Relaxed point defects in CuAlZn6Mg8Te16 (I-42m)

Each is one defect in a periodic cell, named by the atoms that it adds and removes. Nearby atoms may have rearranged, and its site needn't be the most stable one. Unless it was free, the lattice is the bulk crystal's, which may come from another functional.

Li in place of one Mg atom (Al2Cu2LiMg15Te32Zn12, charge +1), loosely relaxed in r2SCAN:
64
Lattice="12.5189 0 0 0 -12.5189 0 0 0 -12.6757" pbc="T T T"
Zn 9.421 -9.43 -12.657
Zn 3.321 -9.252 -12.652
Zn 0.032 -6.254 -12.669
Te 7.819 -10.966 -11.197
Te 10.98 -7.852 -11.19
Te 4.805 -7.593 -11.207
Te 1.565 -4.657 -11.207
Te 7.873 -4.71 -11.191
Te 4.758 -1.608 -11.239
Te 10.953 -1.582 -11.153
Te 2.148 -10.67 -10.672
Mg 6.273 -9.333 -9.6
Li 3.064 -0.516 -9.566
Mg 9.347 -6.404 -9.456
Mg 3.115 -6.114 -9.457
Mg 6.173 -3.184 -9.512
Mg 12.45 -3.185 -9.498
Mg 9.392 -0.013 -9.544
Mg 0.033 -9.293 -9.426
Te 4.031 -10.69 -8.505
Te 7.84 -1.612 -7.88
Te 10.989 -10.989 -7.82
Te 7.742 -7.895 -7.787
Te 1.415 -7.578 -7.806
Te 4.723 -4.708 -7.763
Te 10.868 -4.727 -7.829
Te 1.488 -1.638 -7.761
Zn 2.962 -9.215 -6.488
Zn 9.384 -9.351 -6.357
Cu 6.244 -6.293 -6.344
Zn 3.114 -3.226 -6.328
Zn 9.333 -3.205 -6.326
Al 12.507 -0.06 -6.313
Zn 12.408 -6.142 -6.217
Zn 6.65 -0.404 -5.952
Te 4.679 -7.9 -4.998
Te 1.549 -10.951 -4.908
Te 7.764 -4.744 -4.902
Te 7.871 -10.951 -4.804
Te 10.928 -7.838 -4.8
Te 4.644 -1.559 -4.824
Te 10.939 -1.575 -4.814
Te 1.561 -4.699 -4.747
Mg 6.17 -9.382 -3.233
Mg 3.152 -6.414 -3.246
Mg 9.377 -6.174 -3.206
Mg 6.313 -3.143 -3.218
Mg 3.129 -12.466 -3.125
Mg 9.458 -12.459 -3.064
Mg 12.504 -9.402 -3.136
Mg 0.072 -3.084 -3.066
Te 4.706 -4.731 -1.572
Te 4.73 -10.932 -1.462
Te 7.823 -7.821 -1.529
Te 10.977 -4.702 -1.487
Te 7.861 -1.589 -1.522
Te 11.031 -10.943 -1.407
Te 1.601 -7.877 -1.447
Te 1.621 -1.503 -1.444
Cu 12.214 -0.359 -0.286
Al 6.345 -6.166 -0.087
Zn 3.16 -3.099 -0.003
Zn 9.455 -3.098 -0.005
Zn 6.299 -0.053 -0.016

Li in place of one Mg atom (Al4Cu4LiMg31Te64Zn24, charge -1), relaxed in r2SCAN:
128
Lattice="-12.5189 12.5189 0 12.5189 12.5189 0 0 12.5189 -12.6757" pbc="T T T"
Cu 0.028 12.558 -12.658
Zn 3.029 15.549 -12.659
Zn -3.074 15.6 -12.669
Al 6.248 18.765 -12.665
Zn 3.076 21.948 -12.67
Zn 9.448 21.963 -12.669
Zn -6.293 24.998 -12.653
Zn -3.095 28.107 -12.656
Zn 0.012 31.308 -12.663
Zn -9.396 21.994 -12.643
Te 1.58 14.004 -11.187
Te -1.562 17.204 -11.169
Te 4.702 17.208 -11.19
Te -4.715 20.329 -11.182
Te 1.56 20.337 -11.176
Te 7.81 20.327 -11.187
Te -7.859 23.509 -11.155
Te -1.546 23.497 -11.226
Te 4.691 23.473 -11.18
Te 10.993 23.504 -11.228
Te -4.71 26.598 -11.177
Te 1.537 26.578 -11.223
Te 7.827 26.599 -11.175
Te -1.566 29.732 -11.181
Te 4.704 29.753 -11.184
Te 1.562 32.883 -11.178
Mg 0.097 15.6 -9.585
Mg -0.067 21.91 -9.553
Mg -3.142 24.973 -9.553
Mg -0.031 9.436 -9.519
Li 3.113 12.557 -9.54
Mg -6.198 15.661 -9.467
Mg -3.14 18.715 -9.468
Mg 3.135 18.815 -9.467
Mg -9.384 18.864 -9.464
Mg -6.357 21.932 -9.493
Mg 6.2 21.897 -9.463
Mg 9.415 24.978 -9.548
Mg 3.122 25.098 -9.55
Mg 0.057 28.165 -9.549
Mg -3.14 31.234 -9.46
Mg 6.279 15.614 -9.431
Te 4.653 14.037 -7.866
Te 1.575 10.997 -7.836
Te -1.54 14.067 -7.826
Te -4.72 17.239 -7.784
Te 1.569 17.196 -7.838
Te 7.791 17.231 -7.799
Te -7.803 20.334 -7.786
Te -1.569 20.339 -7.835
Te 4.718 20.309 -7.797
Te 10.954 20.344 -7.845
Te -4.712 23.475 -7.836
Te 1.549 23.484 -7.83
Te 7.828 23.469 -7.839
Te -1.556 26.588 -7.832
Te 4.698 26.604 -7.836
Te 1.568 29.74 -7.839
Al 0.018 12.484 -6.35
Zn 6.219 12.561 -6.365
Zn 3.222 15.655 -6.378
Zn 0.012 18.761 -6.353
Zn -9.38 21.892 -6.357
Zn -3.192 21.869 -6.359
Zn -0.003 6.268 -6.338
Zn -9.344 15.699 -6.343
Zn -3.169 15.684 -6.34
Zn 9.328 15.698 -6.332
Cu -6.266 18.786 -6.343
Cu 6.259 18.767 -6.34
Zn 3.18 21.848 -6.332
Zn 9.348 21.853 -6.341
Al -0.005 25.038 -6.34
Zn 6.262 25.028 -6.337
Te 1.546 14.066 -4.852
Te -7.799 17.241 -4.889
Te 4.715 17.236 -4.89
Te -4.721 20.32 -4.887
Te 7.797 20.312 -4.889
Te 1.563 7.823 -4.838
Te -1.561 10.965 -4.838
Te 4.693 10.953 -4.843
Te -4.7 14.086 -4.841
Te 7.819 14.086 -4.84
Te -1.569 17.216 -4.842
Te 10.949 17.215 -4.846
Te 1.563 20.336 -4.842
Te -1.554 23.486 -4.85
Te 4.692 23.467 -4.84
Te 1.547 26.588 -4.848
Mg -3.138 6.319 -3.213
Mg -6.196 9.377 -3.209
Mg -6.332 15.649 -3.206
Mg 6.197 15.66 -3.219
Mg -9.39 18.718 -3.213
Mg 3.144 18.714 -3.214
Mg -3.138 18.841 -3.211
Mg -6.208 21.909 -3.22
Mg 0.054 9.393 -3.128
Mg 3.117 12.457 -3.139
Mg -3.126 12.575 -3.124
Mg 9.392 12.588 -3.129
Mg -0.056 15.633 -3.133
Mg 12.453 15.646 -3.123
Mg 0.068 21.92 -3.123
Mg 3.12 24.975 -3.112
Te 1.563 4.691 -1.503
Te -1.564 7.82 -1.495
Te 4.71 7.809 -1.49
Te -4.692 10.954 -1.501
Te 1.538 10.977 -1.451
Te 7.828 10.953 -1.498
Te -7.826 14.08 -1.497
Te -1.543 14.061 -1.45
Te 4.692 14.081 -1.501
Te 10.977 14.057 -1.455
Te -4.71 17.227 -1.489
Te 1.561 17.213 -1.498
Te 7.811 17.225 -1.492
Te -1.561 20.346 -1.496
Te 4.709 20.325 -1.493
Te 1.537 23.496 -1.447
Zn -0.002 6.241 -0.002
Al -6.258 6.262 -0.005
Zn -3.09 9.432 -0.01
Cu -0.004 12.516 0
Zn 6.263 12.519 -0.004
Zn 3.082 15.601 -0.009
